Relaxed structures from a DFT study of Mg on Si's site at the Frank partial of interstitial type in Si (Fd-3m)

They can include metastable forms and reference structures, such as a clean host or a free molecule. Learned potentials proposed many of the starting structures, and made any amorphous part.

The defect in the dipole's cell (MgSi623), relaxed in r2SCAN:
624
Lattice="20.0514 -20.3168 -0.0005 20.2121 20.3168 -0.0013 0 0 15.3992" pbc="T T T"
Si 25.351 -12.408 0.014
Si 25.367 -10.068 0.046
Si 18.649 -9.762 0.017
Si 14.12 -9.159 0.007
Si 20.898 -9.014 0.033
Si 14.141 -6.768 0.043
Si 27.831 2.923 0.028
Si 25.563 6.804 0.033
Si 18.799 9.018 0.034
Si 25.579 9.195 0
Si 21.046 9.773 0.014
Si 14.333 12.392 0.022
Si 27.651 -9.55 0.085
Si 27.654 -7.175 0.09
Si 20.929 -6.661 0.066
Si 29.935 -6.665 0.066
Si 23.208 -5.974 0.082
Si 16.378 -5.897 0.063
Si 29.948 -4.311 0.095
Si 23.266 -3.594 0.113
Si 16.396 -3.517 0.111
Si 25.553 -2.879 0.131
Si 11.805 -2.811 0.119
Si 18.677 -2.738 0.116
Si 25.44 -0.438 0.137
Si 21.051 2.75 0.112
Si 23.328 3.535 0.1
Si 16.458 3.598 0.128
Si 23.334 5.917 0.055
Si 16.499 5.974 0.09
Si 9.778 6.549 0.123
Si 18.777 6.666 0.069
Si 12.044 7.125 0.108
Si 12.041 9.503 0.087
Si 14.322 10.047 0.053
Si 18.734 -0.366 0.181
Si 21.016 0.377 0.174
Si 27.574 0.505 0.24
Si 14.171 2.887 0.158
Si 9.757 4.154 0.171
Si 14.183 0.468 0.272
Si 11.919 -0.298 0.425
Si 8.291 -1.336 1.474
Si 6.002 -1.135 1.602
Si 31.19 1.307 1.599
Si 5.944 1.126 1.659
Si 33.515 1.13 1.705
Si 3.832 1.953 1.748
Si 22.066 18.351 1.743
Si 19.722 -19.149 1.766
Si 6.382 -4.759 1.844
Si 8.503 -3.63 1.842
Si 35.728 -1.936 1.803
Si 33.583 -1.127 1.772
Si 37.785 1.975 1.756
Si 31.139 3.65 1.846
Si 22.121 16.01 1.841
Si 19.916 19.157 1.769
Si 24.111 -16.065 1.874
Si 17.549 -15.999 1.852
Si 19.744 -15.208 1.865
Si 26.438 -13.26 1.939
Si 13.068 -13.206 1.876
Si 19.747 -12.877 1.902
Si 15.256 -12.232 1.895
Si 21.982 -12.153 1.919
Si 15.274 -9.872 1.929
Si 10.812 -9.561 1.895
Si 17.505 -9.017 1.946
Si 10.859 -7.184 1.89
Si 33.316 -4.739 1.907
Si 35.605 -4.248 1.881
Mg 28.921 -0.812 1.91
Si 6.357 4.733 1.898
Si 33.277 4.779 1.852
Si 28.842 7.234 1.89
Si 22.196 9.035 1.941
Si 28.888 9.611 1.892
Si 24.421 9.901 1.922
Si 17.702 12.151 1.92
Si 24.428 12.257 1.887
Si 19.934 12.884 1.898
Si 13.243 13.248 1.948
Si 26.612 13.233 1.868
Si 19.927 15.216 1.861
Si 28.739 -10.458 2.017
Si 22.007 -9.819 1.955
Si 24.281 -9.201 1.973
Si 31 -7.531 2.021
Si 24.31 -6.841 1.998
Si 17.53 -6.654 1.983
Si 26.585 -6.232 2.012
Si 12.984 -6.027 1.971
Si 19.796 -5.879 1.997
Si 26.691 -3.839 2.021
Si 12.975 -3.592 2.033
Si 19.838 -3.514 2.034
Si 29.015 -3.368 2.035
Si 22.134 -2.784 2.044
Si 15.239 -2.736 2.043
Si 24.502 2.752 2.029
Si 19.896 3.528 2.033
Si 26.754 3.633 2.018
Si 19.922 5.892 1.996
Si 26.724 6.069 1.966
Si 13.111 6.194 2.037
Si 22.183 6.673 1.976
Si 15.39 6.819 2.012
Si 8.693 7.482 2.033
Si 15.41 9.183 1.98
Si 17.684 9.815 1.956
Si 10.958 10.414 2.018
Si 22.187 -0.407 2.109
Si 17.588 0.419 2.111
Si 24.48 0.35 2.13
Si 17.606 2.795 2.055
Si 10.792 3.149 2.131
Si 13.074 3.79 2.074
Si 15.318 -0.342 2.169
Si 10.876 0.713 2.426
Si 8.821 -0.068 3.337
Si 5.02 -1.922 3.549
Si 7.145 1.594 3.579
Si 34.614 1.943 3.585
Si 20.74 -18.345 3.693
Si 32.34 -1.569 3.698
Si 2.863 -1.157 3.656
Si 36.806 -1.145 3.689
Si 30.668 0.231 3.653
Si 2.828 1.154 3.672
Si 36.773 1.17 3.666
Si 18.897 18.354 3.694
Si 20.822 -16.004 3.784
Si 23.04 -15.268 3.801
Si 16.453 -15.227 3.779
Si 23.073 -12.956 3.84
Si 16.428 -12.903 3.816
Si 18.642 -12.096 3.83
Si 11.961 -10.212 3.823
Si 9.71 -6.531 3.805
Si 5.176 -4.21 3.759
Si 9.728 -4.143 3.79
Si 32.232 -3.892 3.842
Si 7.441 3.878 3.82
Si 29.997 4.234 3.815
Si 34.491 4.237 3.768
Si 29.997 6.609 3.814
Si 32.133 7.745 3.808
Si 25.58 9.197 3.85
Si 27.741 10.265 3.819
Si 21.048 12.114 3.826
Si 27.785 12.627 3.797
Si 23.259 12.927 3.808
Si 16.609 12.955 3.841
Si 23.219 15.248 3.77
Si 16.633 15.269 3.803
Si 18.847 16.011 3.781
Si 25.353 -12.403 3.865
Si 25.37 -10.062 3.897
Si 18.656 -9.754 3.867
Si 27.654 -9.539 3.938
Si 14.124 -9.154 3.857
Si 20.907 -9.005 3.883
Si 27.653 -7.16 3.943
Si 14.144 -6.764 3.892
Si 20.945 -6.65 3.916
Si 23.231 -5.963 3.927
Si 16.381 -5.895 3.912
Si 23.338 3.534 3.942
Si 23.337 5.917 3.903
Si 16.499 5.975 3.939
Si 18.777 6.667 3.917
Si 25.565 6.807 3.885
Si 18.799 9.018 3.883
Si 12.04 9.504 3.942
Si 21.046 9.773 3.862
Si 14.321 10.047 3.903
Si 14.332 12.391 3.87
Si 29.926 -6.623 3.98
Si 29.94 -4.252 4.003
Si 23.308 -3.579 3.951
Si 16.399 -3.515 3.959
Si 25.628 -2.901 3.952
Si 11.804 -2.811 3.968
Si 18.682 -2.736 3.962
Si 25.815 -0.476 3.994
Si 18.741 -0.366 4.024
Si 21.027 0.377 4.012
Si 21.058 2.75 3.958
Si 14.171 2.887 4.008
Si 27.96 2.924 3.981
Si 16.459 3.599 3.977
Si 9.755 4.156 4.021
Si 9.776 6.55 3.973
Si 12.043 7.126 3.959
Si 14.182 0.468 4.121
Si 11.917 -0.297 4.275
Si 28.216 0.458 4.336
Si 8.287 -1.336 5.324
Si 5.999 -1.134 5.452
Si 33.684 -1.118 5.549
Si 5.94 1.126 5.509
Si 33.733 1.146 5.527
Si 31.474 1.461 5.5
Si 19.723 -19.147 5.613
Si 35.802 -1.951 5.608
Si 3.828 1.953 5.597
Si 37.786 1.981 5.602
Si 22.065 18.354 5.59
Si 19.914 19.159 5.613
Si 24.111 -16.065 5.723
Si 17.55 -15.994 5.699
Si 19.747 -15.204 5.712
Si 13.093 -13.176 5.733
Si 15.275 -12.214 5.748
Si 10.813 -9.56 5.748
Si 10.86 -7.183 5.741
Si 6.382 -4.758 5.693
Si 35.62 -4.255 5.73
Si 8.502 -3.629 5.691
Si 31.207 3.745 5.738
Si 6.357 4.734 5.748
Si 33.331 4.821 5.717
Si 28.842 7.242 5.75
Si 28.888 9.616 5.746
Si 24.428 12.257 5.736
Si 19.934 12.885 5.746
Si 26.612 13.234 5.717
Si 19.928 15.216 5.708
Si 22.12 16.013 5.688
Si 26.439 -13.259 5.79
Si 19.752 -12.872 5.751
Si 21.988 -12.145 5.768
Si 15.283 -9.859 5.78
Si 22.015 -9.809 5.805
Si 24.292 -9.184 5.824
Si 17.513 -9.009 5.796
Si 17.536 -6.647 5.832
Si 12.985 -6.026 5.82
Si 19.802 -5.874 5.843
Si 33.328 -4.741 5.762
Si 19.922 5.892 5.843
Si 26.722 6.083 5.819
Si 22.183 6.672 5.823
Si 22.196 9.035 5.789
Si 15.41 9.183 5.829
Si 17.683 9.816 5.804
Si 24.421 9.901 5.771
Si 17.702 12.152 5.768
Si 13.249 13.247 5.797
Si 28.741 -10.454 5.868
Si 31.006 -7.535 5.886
Si 24.323 -6.818 5.853
Si 26.606 -6.209 5.874
Si 26.657 -3.797 5.906
Si 12.975 -3.592 5.882
Si 19.85 -3.509 5.876
Si 22.151 -2.783 5.878
Si 15.24 -2.737 5.89
Si 22.241 -0.406 5.901
Si 24.567 0.349 5.909
Si 17.608 2.795 5.901
Si 24.511 2.754 5.864
Si 19.898 3.528 5.877
Si 26.746 3.654 5.882
Si 13.072 3.79 5.923
Si 13.11 6.195 5.887
Si 15.389 6.82 5.861
Si 8.692 7.485 5.883
Si 10.961 10.412 5.876
Si 28.933 -3.16 5.957
Si 15.319 -0.344 6.015
Si 17.591 0.419 5.952
Si 10.79 3.149 5.98
Si 10.871 0.713 6.275
Si 28.885 -0.702 6.359
Si 8.815 -0.067 7.188
Si 30.901 0.095 7.289
Si 5.018 -1.921 7.399
Si 7.137 1.594 7.431
Si 20.737 -18.344 7.545
Si 32.554 -1.583 7.506
Si 2.86 -1.157 7.506
Si 36.812 -1.146 7.534
Si 2.825 1.155 7.523
Si 36.817 1.168 7.537
Si 34.674 1.95 7.473
Si 18.902 18.353 7.542
Si 20.822 -16.002 7.633
Si 16.472 -15.221 7.636
Si 5.175 -4.209 7.608
Si 9.727 -4.142 7.64
Si 34.518 4.242 7.633
Si 27.783 12.63 7.648
Si 23.218 15.252 7.617
Si 18.854 16.01 7.632
Si 23.041 -15.266 7.651
Si 23.076 -12.952 7.69
Si 16.436 -12.899 7.67
Si 25.356 -12.397 7.715
Si 18.648 -12.095 7.681
Si 11.959 -10.217 7.675
Si 25.375 -10.054 7.748
Si 18.656 -9.754 7.718
Si 14.123 -9.156 7.707
Si 20.905 -9.007 7.733
Si 14.143 -6.765 7.742
Si 9.709 -6.53 7.655
Si 32.252 -3.875 7.684
Si 7.44 3.877 7.67
Si 29.962 4.208 7.672
Si 23.336 5.913 7.748
Si 29.985 6.592 7.671
Si 25.561 6.81 7.737
Si 32.127 7.738 7.66
Si 18.798 9.019 7.73
Si 25.577 9.201 7.701
Si 21.044 9.775 7.709
Si 27.739 10.268 7.671
Si 21.047 12.115 7.673
Si 14.336 12.391 7.72
Si 23.257 12.932 7.655
Si 16.613 12.953 7.693
Si 16.64 15.268 7.657
Si 27.661 -9.53 7.789
Si 27.661 -7.147 7.8
Si 20.935 -6.656 7.767
Si 29.925 -6.571 7.813
Si 23.215 -5.97 7.781
Si 16.381 -5.895 7.76
Si 23.267 -3.592 7.813
Si 16.401 -3.515 7.805
Si 25.554 -2.886 7.834
Si 11.804 -2.812 7.817
Si 18.686 -2.737 7.804
Si 21.054 0.376 7.829
Si 21.058 2.749 7.8
Si 27.904 2.852 7.817
Si 23.335 3.527 7.785
Si 16.456 3.598 7.821
Si 16.498 5.973 7.786
Si 9.777 6.55 7.823
Si 18.775 6.667 7.763
Si 12.044 7.124 7.812
Si 12.042 9.503 7.796
Si 14.323 10.046 7.753
Si 29.943 -4.17 7.859
Si 25.556 -0.46 7.937
Si 18.757 -0.366 7.853
Si 14.17 2.884 7.853
Si 9.755 4.155 7.871
Si 14.178 0.466 7.964
Si 11.915 -0.299 8.12
Si 27.798 0.324 8.151
Si 8.282 -1.335 9.175
Si 5.992 -1.134 9.305
Si 31.397 1.368 9.256
Si 33.744 -1.109 9.431
Si 5.934 1.126 9.362
Si 33.68 1.152 9.366
Si 22.065 18.352 9.442
Si 19.736 -19.148 9.476
Si 6.38 -4.755 9.544
Si 8.501 -3.628 9.542
Si 35.846 -1.95 9.477
Si 3.82 1.952 9.453
Si 37.805 1.979 9.475
Si 22.124 16.012 9.54
Si 19.915 19.158 9.467
Si 24.109 -16.065 9.574
Si 17.559 -15.994 9.556
Si 19.753 -15.204 9.566
Si 26.439 -13.258 9.639
Si 13.084 -13.196 9.581
Si 19.754 -12.873 9.603
Si 15.268 -12.225 9.597
Si 21.989 -12.146 9.619
Si 15.278 -9.868 9.629
Si 10.811 -9.561 9.598
Si 17.507 -9.015 9.645
Si 10.859 -7.184 9.59
Si 33.33 -4.739 9.608
Si 35.623 -4.251 9.58
Si 31.191 3.671 9.563
Si 6.355 4.734 9.598
Si 33.31 4.795 9.562
Si 28.834 7.238 9.601
Si 22.192 9.037 9.635
Si 28.885 9.614 9.597
Si 24.413 9.913 9.615
Si 17.706 12.149 9.618
Si 24.423 12.266 9.584
Si 19.937 12.884 9.597
Si 26.609 13.238 9.567
Si 13.253 13.25 9.645
Si 19.932 15.215 9.56
Si 28.742 -10.451 9.717
Si 22.014 -9.811 9.655
Si 24.289 -9.186 9.675
Si 31.003 -7.504 9.725
Si 24.314 -6.822 9.705
Si 17.527 -6.654 9.682
Si 26.595 -6.207 9.726
Si 12.984 -6.027 9.67
Si 19.79 -5.881 9.695
Si 12.976 -3.592 9.73
Si 19.826 -3.518 9.73
Si 22.114 -2.788 9.739
Si 15.24 -2.738 9.737
Si 17.602 2.794 9.746
Si 24.474 2.755 9.727
Si 19.889 3.527 9.72
Si 26.728 3.628 9.724
Si 19.917 5.892 9.688
Si 26.715 6.069 9.665
Si 13.113 6.187 9.734
Si 22.176 6.674 9.666
Si 15.392 6.816 9.71
Si 8.694 7.486 9.732
Si 15.414 9.18 9.677
Si 17.687 9.813 9.654
Si 10.957 10.43 9.718
Si 26.632 -3.798 9.756
Si 28.909 -3.156 9.817
Si 22.138 -0.41 9.788
Si 17.586 0.418 9.784
Si 24.402 0.356 9.824
Si 10.793 3.147 9.829
Si 13.075 3.784 9.771
Si 15.317 -0.344 9.854
Si 28.819 -0.712 10.121
Si 10.877 0.711 10.124
Si 8.82 -0.068 11.035
Si 30.844 0.073 11.095
Si 5.01 -1.921 11.254
Si 32.522 -1.59 11.334
Si 7.143 1.594 11.277
Si 34.631 1.938 11.32
Si 20.73 -18.347 11.414
Si 2.849 -1.159 11.365
Si 36.829 -1.144 11.405
Si 2.82 1.154 11.383
Si 36.787 1.169 11.388
Si 18.914 18.354 11.406
Si 20.822 -16.005 11.488
Si 23.04 -15.268 11.503
Si 16.462 -15.228 11.485
Si 23.075 -12.954 11.542
Si 16.43 -12.906 11.519
Si 18.642 -12.1 11.531
Si 11.957 -10.224 11.523
Si 9.71 -6.529 11.504
Si 5.175 -4.209 11.461
Si 9.729 -4.141 11.489
Si 32.244 -3.883 11.528
Si 7.441 3.877 11.518
Si 29.957 4.18 11.5
Si 34.505 4.233 11.481
Si 29.987 6.572 11.51
Si 32.122 7.729 11.506
Si 25.57 9.213 11.539
Si 27.736 10.272 11.517
Si 21.047 12.113 11.526
Si 27.783 12.633 11.496
Si 23.257 12.929 11.51
Si 16.616 12.951 11.541
Si 23.218 15.25 11.473
Si 16.644 15.266 11.504
Si 18.856 16.01 11.482
Si 25.355 -12.399 11.565
Si 25.373 -10.056 11.598
Si 18.651 -9.759 11.567
Si 27.659 -9.532 11.638
Si 14.12 -9.161 11.557
Si 20.9 -9.012 11.583
Si 27.657 -7.15 11.648
Si 14.139 -6.769 11.592
Si 20.927 -6.661 11.617
Si 23.206 -5.975 11.632
Si 16.375 -5.899 11.611
Si 23.302 3.544 11.635
Si 23.321 5.925 11.596
Si 16.5 5.972 11.638
Si 18.778 6.665 11.616
Si 25.544 6.83 11.567
Si 18.799 9.017 11.583
Si 12.045 9.493 11.628
Si 21.046 9.772 11.562
Si 14.325 10.043 11.599
Si 14.34 12.386 11.566
Si 29.92 -6.571 11.662
Si 29.931 -4.166 11.714
Si 23.249 -3.598 11.664
Si 16.391 -3.52 11.657
Si 25.533 -2.89 11.685
Si 11.807 -2.811 11.667
Si 18.669 -2.74 11.66
Si 18.7 -0.368 11.709
Si 20.961 0.379 11.689
Si 21.03 2.752 11.65
Si 27.887 2.839 11.658
Si 14.173 2.885 11.706
Si 16.46 3.596 11.674
Si 9.756 4.153 11.72
Si 9.778 6.548 11.671
Si 12.046 7.118 11.652
Si 25.513 -0.464 11.781
Si 14.19 0.466 11.816
Si 11.923 -0.299 11.971
Si 27.773 0.3 11.951
Si 8.288 -1.336 13.022
Si 31.34 1.344 13.092
Si 6 -1.135 13.152
Si 5.945 1.125 13.21
Si 33.629 1.139 13.215
Si 19.701 -19.149 13.336
Si 35.813 -1.95 13.325
Si 33.701 -1.122 13.277
Si 3.833 1.952 13.3
Si 37.757 1.973 13.339
Si 22.054 18.353 13.305
Si 19.899 19.157 13.339
Si 24.111 -16.066 13.424
Si 17.547 -16 13.407
Si 19.744 -15.209 13.417
Si 13.077 -13.205 13.428
Si 15.261 -12.23 13.446
Si 10.81 -9.562 13.444
Si 10.859 -7.185 13.439
Si 6.382 -4.757 13.394
Si 33.335 -4.75 13.447
Si 35.623 -4.255 13.424
Si 8.503 -3.629 13.391
Si 31.177 3.655 13.402
Si 6.357 4.732 13.447
Si 33.298 4.784 13.409
Si 28.833 7.236 13.435
Si 28.885 9.612 13.439
Si 24.427 12.257 13.437
Si 19.935 12.884 13.449
Si 26.611 13.235 13.418
Si 19.927 15.216 13.414
Si 22.12 16.012 13.393
Si 26.438 -13.262 13.488
Si 19.748 -12.877 13.453
Si 21.983 -12.151 13.469
Si 15.274 -9.873 13.478
Si 22.009 -9.815 13.505
Si 24.284 -9.192 13.524
Si 17.503 -9.019 13.495
Si 31.014 -7.557 13.543
Si 17.523 -6.658 13.532
Si 12.983 -6.028 13.52
Si 19.785 -5.885 13.545
Si 26.684 3.687 13.521
Si 19.92 5.892 13.545
Si 26.697 6.101 13.484
Si 22.179 6.673 13.526
Si 22.194 9.035 13.49
Si 15.411 9.182 13.529
Si 17.685 9.815 13.506
Si 24.419 9.901 13.471
Si 10.964 10.396 13.55
Si 17.702 12.151 13.472
Si 13.254 13.24 13.488
Si 28.741 -10.461 13.564
Si 24.309 -6.828 13.553
Si 26.59 -6.218 13.575
Si 26.62 -3.809 13.599
Si 12.975 -3.592 13.583
Si 19.821 -3.522 13.582
Si 22.106 -2.791 13.592
Si 15.239 -2.738 13.592
Si 22.08 -0.413 13.613
Si 24.313 0.359 13.629
Si 17.604 2.795 13.604
Si 24.449 2.761 13.559
Si 19.892 3.528 13.583
Si 13.075 3.788 13.622
Si 13.112 6.193 13.585
Si 15.391 6.818 13.561
Si 8.692 7.48 13.58
Si 28.892 -3.165 13.677
Si 15.317 -0.344 13.718
Si 17.586 0.419 13.66
Si 10.793 3.148 13.679
Si 28.744 -0.693 13.965
Si 10.879 0.712 13.973
Si 8.823 -0.069 14.884
Si 30.787 0.041 14.946
Si 5.022 -1.923 15.1
Si 7.147 1.594 15.128
Si 20.741 -18.346 15.249
Si 32.477 -1.61 15.186
Si 2.865 -1.158 15.21
Si 2.829 1.154 15.224
Si 34.543 1.919 15.197
Si 20.821 -16.005 15.336
Si 16.449 -15.235 15.335
Si 5.176 -4.21 15.31
Si 9.728 -4.143 15.339
Si 36.764 -1.149 15.274
Si 36.72 1.165 15.253
Si 29.942 4.192 15.329
Si 34.489 4.222 15.33
Si 27.784 12.627 15.346
Si 23.219 15.248 15.321
Si 18.846 16.012 15.335
Si 18.867 18.357 15.268
Si 23.039 -15.27 15.351
Si 23.071 -12.958 15.39
Si 16.422 -12.911 15.368
Si 18.636 -12.104 15.381
Si 11.957 -10.221 15.37
Si 9.709 -6.531 15.354
Si 32.238 -3.913 15.361
Si 7.442 3.877 15.369
Si 29.983 6.58 15.351
Si 32.119 7.733 15.351
Si 27.74 10.265 15.367
Si 21.048 12.114 15.376
Si 23.259 12.927 15.359
Si 16.609 12.956 15.395
Si 16.633 15.272 15.359
